Relaxed structures: amorphous In73Si27 oxide

A learned potential made each cell by melting and quenching, and DFT then relaxed it at 0 K.

A cell of the glass, with its volume free (In28O64Si11), relaxed in r2SCAN+rVV10:
103
Lattice="10.9716 0 0 0 10.9716 0 0 0 10.9716" pbc="T T T"
O 9.967 2.531 0.053
In 5.387 3.414 0.09
In 6.107 6.641 0.136
O 3.343 9.291 0.22
O 6.366 8.719 0.295
O 10.277 7.897 0.536
O 8.597 10.776 0.604
O 4.935 0.647 0.714
O 0.255 10.621 0.711
In 9.518 5.905 0.968
Si 2.146 2.717 1.263
O 3.374 3.76 1.443
O 1.87 7.616 1.439
O 4.385 7.065 1.463
Si 9.922 0 1.581
Si 10.082 2.83 1.623
O 6.051 4.962 1.575
Si 3.352 8.35 1.552
O 6.394 2.361 1.823
O 0.689 3.4 1.852
In 7.434 9.331 1.892
O 2.204 1.358 2.137
O 9.071 3.986 2.075
O 8.148 7.184 2.069
Si 5.523 1.009 2.156
O 9.945 1.417 2.408
In 0.094 8.067 2.57
In 4.274 5.343 2.66
O 10.778 6.027 2.726
O 9.494 9.865 2.75
O 3.652 9.143 2.91
O 6.384 10.817 2.905
In 7.159 3.894 3.055
O 4.462 1.415 3.35
Si 2.867 1.53 3.6
In 1.009 4.596 3.616
Si 7.968 7.187 3.692
O 6.788 8.301 3.779
O 2.649 5.9 3.906
O 0.758 9.305 4.02
O 2.564 3.053 4.148
O 7.578 5.711 4.231
O 5.309 4.436 4.349
O 9.306 7.638 4.497
O 7.948 2.721 4.613
O 2.3 0.509 4.668
In 2.725 9.367 4.711
In 10.048 10.309 4.801
In 6.03 9.845 4.9
O 7.821 0.06 5.213
O 10.847 4.256 5.247
Si 2.579 6.371 5.511
Si 7.315 1.594 5.563
In 4.07 3.315 5.666
In 9.982 6.087 5.73
O 1.055 6.898 5.737
O 10.675 1.166 5.768
O 3.612 7.578 5.777
O 5.733 1.726 5.896
O 4.339 10.085 5.91
In 6.563 5.174 6.036
In 9.726 2.927 6.383
O 3.017 5.089 6.387
In 1.53 0.689 6.636
O 8.505 4.695 6.592
O 9.878 9.458 6.64
O 6.882 8.964 6.688
O 1.841 9.604 6.749
O 8.007 1.771 7.067
O 3.178 2.04 7.071
O 5.291 4.077 7.298
In 0.422 8.237 7.411
In 8.241 10.436 7.514
In 3.7 8.915 7.618
O 6.923 6.469 7.673
O 10.18 6.575 7.776
Si 6.818 8.052 8.03
In 5.839 2.074 8.092
In 3.715 5.376 8.414
O 9.758 3.373 8.502
In 8.676 5.35 8.619
O 1.464 1.281 8.672
Si 2.793 2.322 8.676
O 2.218 3.87 8.716
O 2.533 7.138 8.669
O 5.372 8.275 8.777
O 6.637 0.271 8.887
O 8.084 8.577 8.916
O 3.552 10.556 8.945
O 9.577 0.149 8.986
O 0.639 9.018 9.4
O 4.228 2.326 9.459
In 8.502 1.711 9.703
O 6.956 3.027 9.687
In 0.415 3.553 9.725
O 4.883 5.264 10.09
In 9.618 9.367 10.152
In 5.22 10.152 10.188
In 1.863 10.642 10.226
In 1.236 7.213 10.409
O 8.016 5.847 10.483
O 0.158 5.415 10.576
O 1.855 2.277 10.745

A cell of the glass, with its volume free (In28O64Si11), relaxed in r2SCAN+rVV10:
103
Lattice="10.9648 0 0 0 10.9648 0 0 0 10.9648" pbc="T T T"
O 9.515 9.642 0.114
In 7.495 5.901 0.237
O 4.495 9.819 0.18
In 4.104 5.23 0.287
O 9.327 6.909 0.346
O 7.256 8.289 0.262
In 2.309 9.213 0.455
O 2.143 4.699 0.769
In 0.299 5.97 0.788
O 7.744 3.946 0.911
O 5.61 6.41 0.863
Si 8.771 8.383 0.86
In 10.412 0.406 1.153
O 10.777 2.698 1.4
In 5.446 8.386 1.476
O 6.296 1.648 1.612
O 2.73 1.765 1.746
O 3.333 7.812 1.675
O 4.795 4.147 2.35
O 10.204 5.132 2.427
O 6.716 9.961 2.357
O 0.895 7.397 2.507
O 8.953 8.332 2.484
O 2.033 10.238 2.456
In 2.636 3.693 2.608
Si 6.108 0.454 2.698
Si 2.995 0.533 2.774
In 6.89 3.352 2.796
Si 10.379 3.534 2.755
O 4.534 0.151 2.874
Si 2.448 7.35 2.967
O 10.374 0.195 3.132
O 2.761 5.795 3.362
O 9.026 2.963 3.505
O 5.532 7.493 3.524
O 0.754 3.391 3.707
In 10.272 6.994 3.71
O 6.797 1.226 3.967
In 4.731 5.526 4.006
In 7.3 8.615 3.984
O 2.563 0.865 4.344
O 2.654 8.271 4.302
In 0.875 10.271 4.343
In 9.013 0.999 4.475
O 6.62 4.732 4.464
O 8.443 6.732 4.522
O 3.366 3.37 4.662
O 8.403 10.007 4.978
O 0.015 8.568 5.243
O 5.79 9.683 5.188
O 0.349 5.942 5.312
Si 7.45 5.796 5.398
Si 3.258 1.931 5.491
In 1.358 4.094 5.65
In 4.576 8.244 5.72
O 10.737 0.363 5.859
O 3.775 6.347 5.891
O 6.558 6.962 6.074
In 1.707 7.444 6.065
In 6.376 0.346 6.202
O 4.572 1.368 6.16
O 8.03 1.55 6.246
O 1.956 2.218 6.434
O 8.291 4.96 6.5
In 9.49 9.481 6.599
O 2.846 9.247 6.714
In 10.066 5.976 7.122
O 10.755 3.976 7.209
O 2.579 4.887 7.209
In 8.819 3.065 7.264
O 5.25 4.733 7.564
Si 3.994 5.841 7.639
In 0.612 1.132 7.669
O 9.085 7.668 7.76
O 7.542 9.866 7.762
O 0.845 6.871 7.926
O 4.758 7.381 7.891
In 6.894 7.768 8.038
Si 3.087 9.897 8.197
O 2.382 0.38 8.411
O 10.47 10.119 8.364
O 4.689 10.183 8.525
O 9.754 1.709 8.561
O 7.316 3.256 8.731
Si 6.227 4.487 8.821
In 1.525 4.752 8.973
O 7.064 5.881 9.131
In 0.279 8.427 9.195
O 3.402 5.718 9.289
O 2.418 8.926 9.293
In 8.662 10.843 9.381
O 1.212 2.689 9.467
O 6.675 0.248 10.023
O 10.639 4.942 9.97
Si 5.1 10.827 9.99
O 4.47 1.344 10.23
O 5.46 3.986 10.181
In 10.188 2.95 10.323
In 2.472 1.459 10.468
In 6.788 2.312 10.702
O 8.896 1.386 10.954
O 0.901 7.739 10.954
O 1.106 10.945 10.956
